Relaxed structures: P42/mnm GeO2(100) on C2/m Ga2O3(100)

4 cells of GeO2(100) on 3 of Ga2O3(100), with [001] along [001]; the film is strained by +3.6% and +1.0% in the plane and −2.3% along its normal. The learned potential PET-MAD placed the film on the substrate, for up to three pairs of terminations. DFT then relaxed up to 6 Å on each side of the interface, with the rest of the substrate held and the rest of the film rigid, and the same atoms of each slab alone.

The interface (48 Ga, 32 Ge and 136 O atoms), relaxed in r2SCAN+rVV10:
216
Lattice="0 5.807 0 -9.119 0 0 0 0 53.76" pbc="T T F"
O -7.601 1.219 6.767
O -4.562 1.219 6.767
O -1.522 1.219 6.767
O -7.599 4.522 6.785
O -4.56 4.522 6.785
O -1.52 4.522 6.785
Ga -6.081 5.777 7.044
Ga -3.042 5.777 7.044
Ga -0.002 5.777 7.044
Ga -7.6 2.866 7.645
Ga -4.56 2.866 7.645
Ga -1.52 2.866 7.645
O -6.08 2.854 8.707
O -3.04 2.854 8.707
O -0.001 2.854 8.707
O -6.079 5.8 8.935
O -3.04 5.8 8.935
O 0 5.8 8.935
Ga -7.599 5.769 9.949
Ga -4.559 5.769 9.949
Ga -1.52 5.769 9.949
Ga -6.081 2.958 10.655
Ga -3.042 2.958 10.655
Ga -0.002 2.958 10.655
O -7.601 4.153 10.79
O -4.561 4.153 10.79
O -1.522 4.153 10.79
O -7.6 1.573 10.86
O -4.561 1.573 10.86
O -1.521 1.573 10.86
O -6.079 2.749 12.679
O -3.04 2.749 12.679
O 0 2.749 12.679
O -6.079 0.141 12.767
O -3.04 0.141 12.767
O 0 0.141 12.767
Ga -7.599 1.353 12.847
Ga -4.559 1.353 12.847
Ga -1.52 1.353 12.847
Ga -6.079 4.341 13.655
Ga -3.04 4.341 13.655
Ga 0 4.341 13.655
O -7.599 4.299 14.693
O -4.559 4.299 14.693
O -1.52 4.299 14.693
O -7.599 1.485 14.777
O -4.559 1.485 14.777
O -1.52 1.485 14.777
Ga -6.079 1.442 15.816
Ga -3.04 1.442 15.816
Ga 0 1.442 15.816
Ga -7.599 4.431 16.624
Ga -4.559 4.431 16.624
Ga -1.52 4.431 16.624
O -6.079 5.643 16.704
O -3.04 5.643 16.704
O 0 5.643 16.704
O -6.079 3.035 16.792
O -3.04 3.035 16.792
O 0 3.035 16.792
O -7.599 4.206 18.62
O -4.559 4.206 18.62
O -1.52 4.206 18.62
O -7.599 1.599 18.708
O -4.559 1.599 18.708
O -1.52 1.599 18.708
Ga -6.079 2.811 18.788
Ga -3.04 2.811 18.788
Ga 0 2.811 18.788
Ga -7.599 5.799 19.596
Ga -4.559 5.799 19.596
Ga -1.52 5.799 19.596
O -6.079 5.756 20.635
O -3.04 5.756 20.635
O 0 5.756 20.635
O -6.079 2.943 20.718
O -3.04 2.943 20.718
O 0 2.943 20.718
Ga -7.599 2.9 21.757
Ga -4.559 2.9 21.757
Ga -1.52 2.9 21.757
Ga -6.079 0.081 22.565
Ga -3.04 0.081 22.565
Ga 0 0.081 22.565
O -7.599 1.293 22.645
O -4.559 1.293 22.645
O -1.52 1.293 22.645
O -7.599 4.492 22.733
O -4.559 4.492 22.733
O -1.52 4.492 22.733
O -9.064 3.086 24.639
O -6.124 3.073 24.6
O -3.055 3.083 24.63
O -9.069 5.668 24.561
O -6.123 5.674 24.552
O -3.055 5.657 24.55
Ga -4.586 4.269 24.735
Ga -1.51 4.26 24.719
Ga -7.584 4.303 24.776
Ga -9.072 1.469 25.473
Ga -6.135 1.475 25.469
Ga -3.07 1.461 25.47
O -4.63 1.441 26.446
O -1.495 1.431 26.391
O -7.587 1.439 26.635
O -4.654 4.387 26.639
O -1.454 4.396 26.603
O -7.528 4.372 26.829
Ga -3.038 4.375 27.569
Ga -0.013 4.365 27.764
Ga -6.01 4.378 27.907
O -3.068 0.205 28.293
Ga -4.459 1.471 28.323
Ga -1.622 1.461 28.271
O -3.056 2.722 28.251
Ga -7.882 1.445 28.502
O -0.139 0.169 28.644
O -0.126 2.741 28.613
O -5.728 0.136 28.919
O -5.685 2.834 28.94
O -7.257 4.381 30.135
O -2.042 4.372 30.059
O -2.118 1.477 30.161
O -7.359 1.48 30.269
Ge -6.333 0.001 30.814
Ge -6.327 2.955 30.807
Ge -1.558 2.952 31.08
Ge -1.56 5.803 31.071
O -5.221 1.475 31.503
O -5.201 4.38 31.545
O -0.589 1.478 31.867
O -0.594 4.382 31.887
O -3.009 0.023 32.202
O -3.012 2.934 32.203
O -7.477 0.017 32.344
O -7.476 2.936 32.343
Ge -3.917 1.479 33.01
Ge -3.923 4.384 33.015
Ge -8.359 1.478 33.149
Ge -8.357 4.38 33.164
O -4.768 0.032 33.866
O -4.769 2.928 33.864
O -0.117 0.027 34.014
O -0.118 2.926 34.013
O -2.447 1.475 34.347
O -2.444 4.379 34.346
O -6.966 1.476 34.414
O -6.961 4.38 34.414
Ge -6.14 0.023 35.242
Ge -1.58 0.023 35.242
Ge -6.14 2.927 35.242
Ge -1.58 2.927 35.242
O -5.302 1.479 36.12
O -0.743 1.479 36.12
O -5.302 4.382 36.12
O -0.743 4.382 36.12
O -7.582 0.027 36.515
O -3.022 0.027 36.515
O -7.582 2.931 36.515
O -3.022 2.931 36.515
Ge -8.42 1.474 37.393
Ge -3.86 1.474 37.393
Ge -8.42 4.378 37.393
Ge -3.86 4.378 37.393
O -4.698 0.021 38.27
O -0.139 0.021 38.27
O -4.698 2.924 38.27
O -0.139 2.924 38.27
O -6.979 1.473 38.667
O -2.419 1.473 38.667
O -6.979 4.377 38.667
O -2.419 4.377 38.667
Ge -6.14 0.023 39.543
Ge -1.58 0.023 39.543
Ge -6.14 2.927 39.543
Ge -1.58 2.927 39.543
O -5.302 1.479 40.421
O -0.743 1.479 40.421
O -5.302 4.382 40.421
O -0.743 4.382 40.421
O -7.582 0.027 40.816
O -3.022 0.027 40.816
O -7.582 2.931 40.816
O -3.022 2.931 40.816
Ge -8.42 1.474 41.693
Ge -3.86 1.474 41.693
Ge -8.42 4.378 41.693
Ge -3.86 4.378 41.693
O -4.693 0.024 42.573
O -0.133 0.024 42.573
O -4.693 2.927 42.573
O -0.133 2.927 42.573
O -6.973 1.476 42.967
O -2.413 1.476 42.967
O -6.973 4.38 42.967
O -2.413 4.38 42.967
Ge -6.143 0.023 43.84
Ge -1.584 0.023 43.84
Ge -6.143 2.927 43.84
Ge -1.584 2.927 43.84
O -5.25 1.475 44.691
O -0.69 1.475 44.691
O -5.25 4.379 44.691
O -0.69 4.379 44.691
O -7.431 0.024 45.189
O -2.872 0.024 45.189
O -7.431 2.927 45.189
O -2.872 2.927 45.189
Ge -8.505 1.472 45.986
Ge -3.946 1.472 45.986
Ge -8.505 4.376 45.986
Ge -3.946 4.376 45.986
O -8.994 0.021 46.964
O -4.434 0.021 46.964
O -8.994 2.925 46.964
O -4.434 2.925 46.964

The strained slab of P42/mnm GeO2(100) alone (32 Ge and 64 O atoms), relaxed in r2SCAN+rVV10:
96
Lattice="0 5.807 0 -9.119 0 0 0 0 30.24" pbc="T T F"
O -6.713 1.478 6.624
O -2.154 1.478 6.625
O -6.714 4.38 6.624
O -2.154 4.382 6.623
Ge -6.225 0.025 7.601
Ge -1.665 0.027 7.602
Ge -6.225 2.929 7.602
Ge -1.665 2.93 7.601
O -5.152 1.48 8.4
O -0.592 1.482 8.399
O -5.152 4.384 8.4
O -0.593 4.384 8.4
O -7.528 0.029 8.898
O -2.971 0.028 8.897
O -7.529 2.932 8.898
O -2.969 2.932 8.898
Ge -8.422 1.48 9.748
Ge -3.862 1.479 9.748
Ge -8.422 4.383 9.748
Ge -3.863 4.383 9.748
O -4.693 0.029 10.621
O -0.133 0.029 10.622
O -4.692 2.932 10.622
O -0.133 2.933 10.621
O -6.973 1.48 11.017
O -2.413 1.48 11.017
O -6.972 4.384 11.016
O -2.413 4.383 11.017
Ge -6.139 0.027 11.895
Ge -1.58 0.027 11.895
Ge -6.139 2.931 11.895
Ge -1.58 2.931 11.895
O -5.301 1.483 12.773
O -0.742 1.483 12.773
O -5.301 4.386 12.773
O -0.742 4.386 12.773
O -7.581 0.032 13.168
O -3.022 0.032 13.168
O -7.581 2.935 13.168
O -3.022 2.935 13.168
Ge -8.419 1.479 14.045
Ge -3.86 1.479 14.045
Ge -8.419 4.382 14.045
Ge -3.86 4.382 14.045
O -4.697 0.025 14.923
O -0.138 0.025 14.923
O -4.697 2.928 14.923
O -0.138 2.928 14.923
O -6.978 1.477 15.319
O -2.418 1.477 15.319
O -6.978 4.381 15.319
O -2.418 4.381 15.319
Ge -6.139 0.027 16.195
Ge -1.58 0.027 16.195
Ge -6.139 2.931 16.195
Ge -1.58 2.931 16.195
O -5.301 1.483 17.074
O -0.742 1.483 17.074
O -5.301 4.386 17.074
O -0.742 4.386 17.074
O -7.581 0.032 17.468
O -3.022 0.032 17.468
O -7.581 2.935 17.468
O -3.022 2.935 17.468
Ge -8.419 1.479 18.346
Ge -3.86 1.479 18.346
Ge -8.419 4.382 18.346
Ge -3.86 4.382 18.346
O -4.692 0.028 19.226
O -0.133 0.028 19.226
O -4.692 2.931 19.226
O -0.133 2.931 19.226
O -6.972 1.48 19.62
O -2.413 1.48 19.62
O -6.972 4.384 19.62
O -2.413 4.384 19.62
Ge -6.142 0.027 20.493
Ge -1.583 0.027 20.493
Ge -6.142 2.931 20.493
Ge -1.583 2.931 20.493
O -5.249 1.479 21.344
O -0.69 1.479 21.344
O -5.249 4.383 21.344
O -0.69 4.383 21.344
O -7.431 0.028 21.841
O -2.871 0.028 21.841
O -7.431 2.931 21.841
O -2.871 2.931 21.841
Ge -8.504 1.477 22.639
Ge -3.945 1.477 22.639
Ge -8.504 4.38 22.639
Ge -3.945 4.38 22.639
O -8.993 0.025 23.617
O -4.433 0.025 23.617
O -8.993 2.929 23.617
O -4.433 2.929 23.617
